Relaxed structures from a DFT study of Ru(CH3NC(CH3)NCH2)(Me-amd) adsorbed on Ru/Si-terminated CsCl-type RuSi(110)

They can include metastable forms and reference structures, such as a clean host or a free molecule. Learned potentials proposed many of the starting structures, and made any amorphous part.

A slab (C8H17N4Ru57Si56), relaxed in rev-vdW-DF2 with the first 56 atoms held:
142
Lattice="14.3579 0 0 -4.786 11.8446 0 0 0 25" pbc="T T F"
Si 3.59 0 6
Si 10.768 0 6
Ru 1.196 0.846 6
Ru 8.375 0.846 6
Si 5.982 1.692 6
Si 13.161 1.692 6
Ru 3.59 2.538 6
Ru 10.768 2.538 6
Si 1.196 3.384 6
Si 8.375 3.384 6
Ru -1.196 4.23 6
Ru 5.982 4.23 6
Si 3.59 5.076 6
Si 10.768 5.076 6
Ru 1.196 5.922 6
Ru 8.375 5.922 6
Si -1.196 6.768 6
Si 5.982 6.768 6
Ru 3.59 7.614 6
Ru 10.768 7.614 6
Si 1.197 8.46 6
Si 8.375 8.46 6
Ru -1.196 9.306 6
Ru 5.982 9.306 6
Si -3.59 10.152 6
Si 3.59 10.152 6
Ru 1.197 10.999 6
Ru 8.375 10.999 6
Si 0 0 8.072
Si 7.179 0 8.072
Ru 4.786 0.846 8.072
Ru 11.965 0.846 8.072
Si 2.393 1.692 8.072
Si 9.572 1.692 8.072
Ru 0 2.538 8.072
Ru 7.179 2.538 8.072
Si 4.786 3.384 8.072
Si 11.965 3.384 8.072
Ru 2.393 4.23 8.072
Ru 9.572 4.23 8.072
Si 0 5.076 8.072
Si 7.179 5.076 8.072
Ru -2.393 5.922 8.072
Ru 4.786 5.922 8.072
Si 2.393 6.768 8.072
Si 9.572 6.768 8.072
Ru 0 7.614 8.072
Ru 7.179 7.614 8.072
Si -2.393 8.46 8.072
Si 4.786 8.46 8.072
Ru 2.393 9.306 8.072
Ru 9.572 9.306 8.072
Si 0 10.152 8.072
Si 7.179 10.152 8.072
Ru -2.393 10.999 8.072
Ru 4.786 10.999 8.072
Ru 8.371 0.839 10.075
Ru 1.167 0.852 10.127
Ru 10.771 2.533 10.09
Ru -1.185 4.198 10.11
Ru 5.944 4.202 10.09
Ru 1.206 5.892 10.095
Ru 8.354 5.901 10.084
Ru 3.581 7.602 10.067
Ru 10.753 7.61 10.082
Ru -1.239 9.344 10.094
Ru 5.981 9.308 10.085
Ru 1.19 11.014 10.091
Ru 8.387 10.995 10.083
Si 3.612 0.008 10.221
Si 6.006 1.701 10.217
Si 13.14 1.683 10.21
Ru 3.558 2.526 10.159
Si 1.186 3.393 10.224
Si 8.391 3.391 10.168
Si 3.588 5.075 10.235
Si 10.768 5.081 10.185
Si -1.206 6.778 10.17
Si 5.991 6.777 10.17
Si 1.206 8.464 10.165
Si 8.375 8.46 10.182
Si -3.62 10.127 10.178
Si 3.601 10.147 10.18
Si 5.977 11.84 10.173
Ru 11.946 0.796 12.122
Ru 7.271 2.569 12.115
Ru 9.587 4.239 12.125
Ru -2.398 5.955 12.118
Ru 4.837 5.98 12.116
Ru -0.011 7.637 12.091
Ru 7.199 7.62 12.117
Ru 2.435 9.285 12.113
Ru 9.568 9.297 12.128
Ru 4.787 11.009 12.124
Ru 4.861 0.723 12.235
Si 2.259 1.629 12.184
Ru -0.029 2.589 12.241
Si 11.914 3.392 12.243
Si -0.039 5.149 12.232
Si 2.393 6.797 12.19
Si 0.066 10.092 12.18
Ru -2.349 11.03 12.216
Si 9.571 11.821 12.232
Si 7.225 0.007 12.252
Si 9.623 1.696 12.35
Si 5.032 3.519 12.317
Ru 2.281 4.296 12.265
Si 9.565 6.754 12.308
Si -2.395 8.46 12.299
Si 4.846 8.513 12.345
Si 7.152 10.126 12.331
Si 7.24 5.125 12.371
Ru 3.61 2.615 13.867
N 4.087 0.635 14.207
C -1.726 11.422 14.271
N 0.267 2.707 14.382
N 2.215 4.1 14.409
H 12.792 1.706 14.576
H 3.464 5.76 14.698
H -1.282 10.509 14.704
H -2.564 11.749 14.91
C 1.264 3.269 15.035
C -0.663 1.888 15.171
C 2.622 5.276 15.208
C 4.936 0.896 15.307
H 1.787 5.996 15.276
H 1.302 10.952 15.326
H -0.222 0.902 15.407
N 4.943 2.183 15.476
H 6.609 3.414 15.682
C 0.86 11.661 16.045
H -0.957 2.385 16.108
H 2.946 5.008 16.225
C 5.841 2.939 16.317
C 1.421 3.05 16.526
H 6.445 0.217 16.68
H 0.158 11.095 16.679
H 1.175 2.015 16.792
H 2.451 3.239 16.843
H 5.285 3.743 16.82
H 6.337 2.319 17.078
H 0.753 3.711 17.105

A slab (C8H17N4Ru57Si56), relaxed in rev-vdW-DF2 with the first 56 atoms held:
142
Lattice="14.3579 0 0 -4.786 11.8446 0 0 0 25" pbc="T T F"
Si 3.59 0 6
Si 10.768 0 6
Ru 1.196 0.846 6
Ru 8.375 0.846 6
Si 5.982 1.692 6
Si 13.161 1.692 6
Ru 3.59 2.538 6
Ru 10.768 2.538 6
Si 1.196 3.384 6
Si 8.375 3.384 6
Ru -1.196 4.23 6
Ru 5.982 4.23 6
Si 3.59 5.076 6
Si 10.768 5.076 6
Ru 1.196 5.922 6
Ru 8.375 5.922 6
Si -1.196 6.768 6
Si 5.982 6.768 6
Ru 3.59 7.614 6
Ru 10.768 7.614 6
Si 1.197 8.46 6
Si 8.375 8.46 6
Ru -1.196 9.306 6
Ru 5.982 9.306 6
Si -3.59 10.152 6
Si 3.59 10.152 6
Ru 1.197 10.999 6
Ru 8.375 10.999 6
Si 0 0 8.072
Si 7.179 0 8.072
Ru 4.786 0.846 8.072
Ru 11.965 0.846 8.072
Si 2.393 1.692 8.072
Si 9.572 1.692 8.072
Ru 0 2.538 8.072
Ru 7.179 2.538 8.072
Si 4.786 3.384 8.072
Si 11.965 3.384 8.072
Ru 2.393 4.23 8.072
Ru 9.572 4.23 8.072
Si 0 5.076 8.072
Si 7.179 5.076 8.072
Ru -2.393 5.922 8.072
Ru 4.786 5.922 8.072
Si 2.393 6.768 8.072
Si 9.572 6.768 8.072
Ru 0 7.614 8.072
Ru 7.179 7.614 8.072
Si -2.393 8.46 8.072
Si 4.786 8.46 8.072
Ru 2.393 9.306 8.072
Ru 9.572 9.306 8.072
Si 0 10.152 8.072
Si 7.179 10.152 8.072
Ru -2.393 10.999 8.072
Ru 4.786 10.999 8.072
Ru 1.209 0.815 10.11
Ru 8.367 0.832 10.075
Ru 10.768 2.53 10.087
Ru -1.202 4.249 10.073
Ru 5.955 4.195 10.097
Ru 1.214 5.885 10.098
Ru 8.353 5.91 10.083
Ru 3.584 7.608 10.071
Ru 10.759 7.604 10.085
Ru -1.23 9.33 10.082
Ru 5.976 9.311 10.085
Ru 1.181 11.024 10.099
Ru 8.383 10.996 10.082
Si 3.598 0.007 10.221
Si 10.765 0.002 10.189
Si 6.004 1.706 10.218
Si 13.144 1.684 10.16
Ru 3.562 2.537 10.173
Si 1.187 3.389 10.216
Si 8.389 3.389 10.17
Si 3.591 5.073 10.224
Si 10.774 5.075 10.188
Si -1.207 6.77 10.171
Si 6.004 6.782 10.162
Si 1.203 8.464 10.162
Si 8.378 8.462 10.18
Si -3.619 10.129 10.172
Si 3.6 10.153 10.178
Ru 11.98 0.824 12.124
Ru -0.093 2.537 12.095
Ru 7.274 2.55 12.122
Ru 9.582 4.244 12.119
Ru -2.393 5.938 12.13
Ru 4.862 5.971 12.094
Ru -0.012 7.619 12.087
Ru 7.205 7.64 12.121
Ru 2.424 9.3 12.11
Ru 9.575 9.301 12.12
Ru 4.786 11.011 12.127
Si 7.195 0.011 12.25
Ru 4.811 0.751 12.238
Si 2.208 1.642 12.243
Si -0.019 5.081 12.225
Si 2.383 6.824 12.174
Si 0.055 10.088 12.158
Ru -2.344 10.989 12.209
Si 9.658 1.712 12.338
Si 11.902 3.373 12.341
Si 4.985 3.476 12.345
Ru 2.364 4.353 12.277
Si 7.231 5.121 12.342
Si 9.566 6.758 12.309
Si -2.399 8.444 12.298
Si 4.836 8.504 12.311
Si 7.177 10.158 12.299
Si -4.778 11.825 12.304
Ru 3.541 2.514 13.984
N 4.075 0.536 14.216
C -1.702 11.298 14.267
N 2.771 4.423 14.393
H 4.449 5.702 14.452
H -1.245 10.391 14.697
H -2.562 11.593 14.887
C 3.531 5.503 15.035
H 2.951 6.441 15.087
H 1.345 10.777 15.103
H 0.206 1.354 15.227
C 1.7 3.957 15.193
C 5.016 0.745 15.252
N 1.823 2.679 15.339
H 0.688 5.843 15.254
N 5.044 2.019 15.486
H -0.356 4.444 15.576
H 6.703 3.264 15.653
C 0.647 4.862 15.747
C 0.991 11.474 15.88
C 0.843 1.84 15.989
H 3.828 5.203 16.057
C 6.001 2.719 16.307
H 1.859 11.84 16.442
H 1.356 1.051 16.557
H 0.343 10.905 16.567
H 0.195 2.407 16.676
H 0.777 5.005 16.833
H 5.478 3.461 16.928
H 6.575 2.05 16.966

A slab (C8H17N4Ru57Si56), relaxed in rev-vdW-DF2 with the first 56 atoms held:
142
Lattice="14.3579 0 0 -4.786 11.8446 0 0 0 25" pbc="T T F"
Si 3.59 0 6
Si 10.768 0 6
Ru 1.196 0.846 6
Ru 8.375 0.846 6
Si 5.982 1.692 6
Si 13.161 1.692 6
Ru 3.59 2.538 6
Ru 10.768 2.538 6
Si 1.196 3.384 6
Si 8.375 3.384 6
Ru -1.196 4.23 6
Ru 5.982 4.23 6
Si 3.59 5.076 6
Si 10.768 5.076 6
Ru 1.196 5.922 6
Ru 8.375 5.922 6
Si -1.196 6.768 6
Si 5.982 6.768 6
Ru 3.59 7.614 6
Ru 10.768 7.614 6
Si 1.197 8.46 6
Si 8.375 8.46 6
Ru -1.196 9.306 6
Ru 5.982 9.306 6
Si -3.59 10.152 6
Si 3.59 10.152 6
Ru 1.197 10.999 6
Ru 8.375 10.999 6
Si 0 0 8.072
Si 7.179 0 8.072
Ru 4.786 0.846 8.072
Ru 11.965 0.846 8.072
Si 2.393 1.692 8.072
Si 9.572 1.692 8.072
Ru 0 2.538 8.072
Ru 7.179 2.538 8.072
Si 4.786 3.384 8.072
Si 11.965 3.384 8.072
Ru 2.393 4.23 8.072
Ru 9.572 4.23 8.072
Si 0 5.076 8.072
Si 7.179 5.076 8.072
Ru -2.393 5.922 8.072
Ru 4.786 5.922 8.072
Si 2.393 6.768 8.072
Si 9.572 6.768 8.072
Ru 0 7.614 8.072
Ru 7.179 7.614 8.072
Si -2.393 8.46 8.072
Si 4.786 8.46 8.072
Ru 2.393 9.306 8.072
Ru 9.572 9.306 8.072
Si 0 10.152 8.072
Si 7.179 10.152 8.072
Ru -2.393 10.999 8.072
Ru 4.786 10.999 8.072
Ru 1.219 0.806 10.109
Ru 8.396 0.825 10.107
Ru 3.598 2.511 10.1
Ru 10.767 2.531 10.083
Ru -1.2 4.236 10.081
Ru 5.969 4.229 10.059
Ru 1.209 5.933 10.063
Ru 8.39 5.922 10.078
Ru 3.582 7.641 10.097
Ru 10.79 7.631 10.086
Ru -1.201 9.355 10.126
Ru 5.974 9.352 10.099
Ru 8.38 11.006 10.088
Si 10.793 0.021 10.181
Si 5.979 1.696 10.214
Si 13.157 1.695 10.179
Si 1.183 3.395 10.177
Si 8.387 3.398 10.161
Si 3.587 5.076 10.169
Si 10.768 5.077 10.189
Si -1.206 6.754 10.166
Si 5.989 6.755 10.173
Si 1.176 8.449 10.206
Si 8.375 8.46 10.166
Si -3.597 10.145 10.22
Si 3.591 10.154 10.222
Ru 1.216 11 10.154
Si -1.186 11.839 10.241
Ru 11.959 0.854 12.126
Ru -0.016 2.537 12.111
Ru 7.215 2.623 12.098
Ru 9.578 4.216 12.123
Ru 2.373 4.254 12.108
Ru 4.795 5.896 12.108
Ru 11.951 5.919 12.124
Ru -0.044 7.54 12.108
Ru 7.193 7.605 12.104
Ru 9.529 9.273 12.122
Si 7.277 0.175 12.249
Ru 4.721 0.889 12.238
Si 2.355 1.751 12.188
Si 4.772 3.393 12.206
Si 2.395 6.76 12.219
Si 4.843 8.401 12.177
Ru 2.483 9.245 12.222
Ru 4.755 10.967 12.233
Si 9.535 11.837 12.23
Si 9.57 1.694 12.33
Si 11.96 3.393 12.304
Si -0.04 5.02 12.349
Si 7.221 5.131 12.345
Si 9.563 6.738 12.322
Si -2.426 8.429 12.279
Si 7.168 10.148 12.315
Ru -2.388 11.02 12.25
Si -0.134 9.973 12.357
Ru 1.187 11.024 13.975
N 2.851 9.826 14.174
C 4.144 10.543 14.295
N 4.549 0.726 14.421
N -2.255 11.328 14.384
H 6.255 1.926 14.696
H -3.642 9.793 14.692
H 2.078 7.374 14.85
H 4.861 9.854 14.774
H 4.042 11.45 14.907
C 3.333 0.331 14.989
H 4.743 2.744 15.13
C 5.277 1.778 15.17
C -3.348 10.738 15.165
H -4.24 11.39 15.169
C 2.018 9.477 15.266
H 0.554 7.919 15.594
C 1.644 8.065 15.581
N 1.703 10.555 16.001
H 5.442 1.491 16.22
H 3.08 2.05 16.237
H -3.046 10.529 16.203
C 2.93 0.964 16.3
H 1.874 0.789 16.519
H 2.034 7.807 16.581
H -0.165 9.912 16.849
C 0.803 10.368 17.129
H 3.527 0.602 17.15
H 0.616 11.34 17.602
H 1.276 9.716 17.883

A slab (C8H17N4Ru57Si56), relaxed in rev-vdW-DF2 with the first 56 atoms held:
142
Lattice="14.3579 0 0 -4.786 11.8446 0 0 0 25" pbc="T T F"
Si 3.59 0 6
Si 10.768 0 6
Ru 1.196 0.846 6
Ru 8.375 0.846 6
Si 5.982 1.692 6
Si 13.161 1.692 6
Ru 3.59 2.538 6
Ru 10.768 2.538 6
Si 1.196 3.384 6
Si 8.375 3.384 6
Ru -1.196 4.23 6
Ru 5.982 4.23 6
Si 3.59 5.076 6
Si 10.768 5.076 6
Ru 1.196 5.922 6
Ru 8.375 5.922 6
Si -1.196 6.768 6
Si 5.982 6.768 6
Ru 3.59 7.614 6
Ru 10.768 7.614 6
Si 1.197 8.46 6
Si 8.375 8.46 6
Ru -1.196 9.306 6
Ru 5.982 9.306 6
Si -3.59 10.152 6
Si 3.59 10.152 6
Ru 1.197 10.999 6
Ru 8.375 10.999 6
Si 0 0 8.072
Si 7.179 0 8.072
Ru 4.786 0.846 8.072
Ru 11.965 0.846 8.072
Si 2.393 1.692 8.072
Si 9.572 1.692 8.072
Ru 0 2.538 8.072
Ru 7.179 2.538 8.072
Si 4.786 3.384 8.072
Si 11.965 3.384 8.072
Ru 2.393 4.23 8.072
Ru 9.572 4.23 8.072
Si 0 5.076 8.072
Si 7.179 5.076 8.072
Ru -2.393 5.922 8.072
Ru 4.786 5.922 8.072
Si 2.393 6.768 8.072
Si 9.572 6.768 8.072
Ru 0 7.614 8.072
Ru 7.179 7.614 8.072
Si -2.393 8.46 8.072
Si 4.786 8.46 8.072
Ru 2.393 9.306 8.072
Ru 9.572 9.306 8.072
Si 0 10.152 8.072
Si 7.179 10.152 8.072
Ru -2.393 10.999 8.072
Ru 4.786 10.999 8.072
Ru 8.39 0.849 10.083
Ru 1.209 0.858 10.083
Ru 3.58 2.569 10.111
Ru 10.784 2.557 10.082
Ru -1.166 4.245 10.094
Ru 5.966 4.268 10.108
Ru 1.243 5.881 10.147
Ru 8.373 5.925 10.082
Ru 3.598 7.606 10.121
Ru 10.77 7.624 10.068
Ru -1.202 9.333 10.074
Ru 5.973 9.305 10.077
Ru 1.245 10.955 10.106
Ru 8.376 11.004 10.079
Si 10.774 0.005 10.177
Si 5.992 1.676 10.178
Si 13.165 1.692 10.178
Si 1.203 3.381 10.241
Si 8.374 3.376 10.179
Si 3.599 5.074 10.238
Si 10.749 5.067 10.166
Si -1.216 6.77 10.172
Si 5.998 6.779 10.204
Si 1.179 8.46 10.219
Si 8.384 8.473 10.165
Si -3.591 10.163 10.182
Si 3.601 10.162 10.211
Si -1.198 11.838 10.178
Ru 4.799 0.802 12.103
Ru 11.957 0.852 12.115
Ru -0.026 2.507 12.132
Ru 7.181 2.521 12.117
Ru 9.547 4.215 12.123
Ru 11.884 5.908 12.09
Ru -0.088 7.637 12.104
Ru 7.223 7.662 12.111
Ru 9.571 9.31 12.113
Ru -2.415 11.01 12.128
Ru 4.82 11.015 12.124
Si 2.404 1.668 12.228
Si 4.836 3.302 12.228
Si 7.206 5.07 12.226
Ru 4.8 5.922 12.228
Si 2.367 6.807 12.222
Si -2.43 8.463 12.245
Si 4.818 8.487 12.176
Ru 2.4 9.271 12.244
Si -0.03 10.135 12.249
Si 7.2 0.006 12.28
Si 9.577 1.703 12.322
Si 11.923 3.361 12.309
Ru 2.53 4.191 12.298
Si -0.162 5.035 12.283
Si 9.547 6.771 12.315
Si 7.215 10.184 12.344
Si 9.535 11.814 12.33
Ru 1.198 5.876 14.025
N 2.739 4.479 14.434
N 4.675 5.84 14.361
H 6.43 6.998 14.413
C 2.521 8.794 14.481
H 1.318 2.95 14.709
H 3.573 8.587 14.7
H -2.033 5.745 14.903
N 1.691 7.738 14.93
H 2.224 9.767 14.9
C 3.765 5.195 15.055
C 5.703 6.572 15.116
N -0.269 6.839 15.077
H -0.259 9.967 15.126
C 2.191 3.354 15.231
H -2.294 7.484 15.18
H 2.949 2.553 15.312
C 0.424 7.948 15.342
C -1.652 6.625 15.442
H 5.268 7.411 15.688
H 6.25 5.908 15.804
C -0.097 9.217 15.923
H 1.874 3.658 16.239
H -1.056 9.057 16.431
H -1.739 6.425 16.525
C 3.78 5.21 16.566
H 0.622 9.642 16.638
H 4.3 6.091 16.95
H 4.285 4.316 16.965
H 2.759 5.233 16.963
